Relaxed structures from a DFT study of the aqueous cleavage of the P-O bond of PO(OH)2-OPO(OH)2 (a cluster model of phosphosilicate glass) by F⁻; 3 further explicit waters

They can include metastable forms and fragments. Learned potentials proposed many of the starting structures.

The reactants' complex (1 F, 10 H, 10 O and 2 P atoms, charge -1, singlet), relaxed in B3LYP-D4 in a continuum of water:
23
pbc="F F F"
O -0.686 1.365 1.93
P 0.083 1.593 0.661
O 1.624 1.262 0.858
O -0.026 2.898 -0.05
O -0.458 0.415 -0.341
P 0.003 -0.675 -1.397
O 0.199 0.05 -2.759
O 1.419 -1.172 -0.961
O -1.027 -1.742 -1.473
F 1.806 -1.29 1.492
O -0.443 -1.15 2.539
O -1.986 -2.463 0.976
O 0.773 2.53 -2.627
H 1.805 0.355 1.232
H -1.093 -1.672 1.929
H 1.58 -1.322 0.044
H -1.697 -2.23 0.056
H 0.471 2.782 -1.715
H 0.505 -1.299 2.157
H -2.909 -2.173 1.04
H 0.457 1.053 -2.73
H 0.22 3.042 -3.238
H -0.62 -0.156 2.379

The products' complex (1 F, 10 H, 10 O and 2 P atoms, charge -1, singlet), relaxed in B3LYP-D4 in a continuum of water:
23
pbc="F F F"
O 1.917 2.086 -2.51
P 1.318 0.994 -1.715
O 2.12 0.767 -0.375
O -0.189 1.222 -1.304
O 1.294 -0.357 -2.519
P 0.428 -2.276 0.372
O 1.126 -1.156 1.094
O -1.118 -2.289 0.654
O 0.752 -2.447 -1.078
F 0.824 -3.617 1.12
O -0.709 2.572 0.785
O -2.287 -0.575 -0.887
O -0.271 0.643 2.611
H 1.763 0.033 0.222
H -0.36 1.826 -0.482
H -1.633 -1.621 0.076
H 1.065 -1.187 -1.978
H -0.552 1.904 1.509
H -0.083 3.293 0.952
H -2.951 -0.035 -0.43
H -1.559 0.049 -1.11
H -1.1 0.228 2.893
H 0.205 -0.057 2.101

An intermediate (1 F, 10 H, 10 O and 2 P atoms, charge -1, singlet), relaxed in B3LYP-D4 in a continuum of water:
23
pbc="F F F"
O 0.14 0.828 1.033
P 1.394 -0.149 0.949
O 2.628 0.726 0.985
O 1.419 -0.998 2.284
O 1.239 -1.063 -0.246
P -3.015 -0.756 -0.344
O -4.349 -1.364 -0.199
O -2.487 -0.395 -1.684
O -2.18 -0.487 0.858
F 3.065 2.287 -0.752
O 0.071 -0.168 -2.252
O 0.893 2.265 -2.369
O -0.842 -2.327 2.516
H 2.874 1.592 0.016
H 0.584 -1.551 2.421
H -1.437 -1.751 1.99
H -0.738 0.372 0.915
H -0.91 -0.203 -2.041
H 0.574 -0.568 -1.412
H 1.681 2.322 -1.779
H 0.353 0.817 -2.311
H -1.206 -2.313 3.415
H 0.248 2.885 -1.994

An intermediate (1 F, 10 H, 10 O and 2 P atoms, charge -1, singlet), relaxed in B3LYP-D4 in a continuum of water:
23
pbc="F F F"
O 2.373 0.169 1.458
P 1.655 -0.14 0.194
O 2.688 -0.528 -0.928
O 0.846 1.13 -0.283
O 0.655 -1.337 0.253
P 0.201 -0.259 -3.604
O -0.377 0.699 -2.619
O 1.498 -0.906 -3.282
O -0.503 -0.546 -4.865
F -1.315 0.787 3.165
O -2.736 0.478 -1.103
O 1.038 0.793 3.668
O -1.693 -0.87 1.02
H 2.279 -0.699 -1.827
H -0.316 -1.136 0.591
H -3.415 -0.023 -1.58
H 1.558 0.544 2.85
H -1.639 -0.247 1.777
H 1.25 0.12 4.334
H -0.308 0.779 3.384
H 0.365 1.014 -1.153
H -2.12 -0.368 0.278
H -1.983 0.545 -1.729

An intermediate (1 F, 10 H, 10 O and 2 P atoms, charge -1, singlet), relaxed in B3LYP-D4 in a continuum of water:
23
pbc="F F F"
O 1.343 1.014 -2.489
P 0.456 1.017 -1.292
O 1.127 1.702 -0.036
O -0.856 1.815 -1.626
O 0.038 -0.405 -0.828
P 0.323 -1.415 0.659
O 0.735 -0.244 1.533
O -1.229 -1.806 0.483
O 1.393 -2.274 -0.13
F 0.431 -2.552 1.92
O 2.332 -1.539 -2.478
O -2.623 1.85 0.257
O -1.397 1.149 2.568
H 1.062 1.044 0.744
H -1.557 1.826 -0.882
H -1.502 -2.464 1.144
H 1.694 -1.936 -1.031
H 3.301 -1.542 -2.445
H 2.075 -0.59 -2.588
H -2.192 1.593 1.117
H -3.302 1.176 0.1
H -0.599 0.649 2.272
H -1.051 1.93 3.026
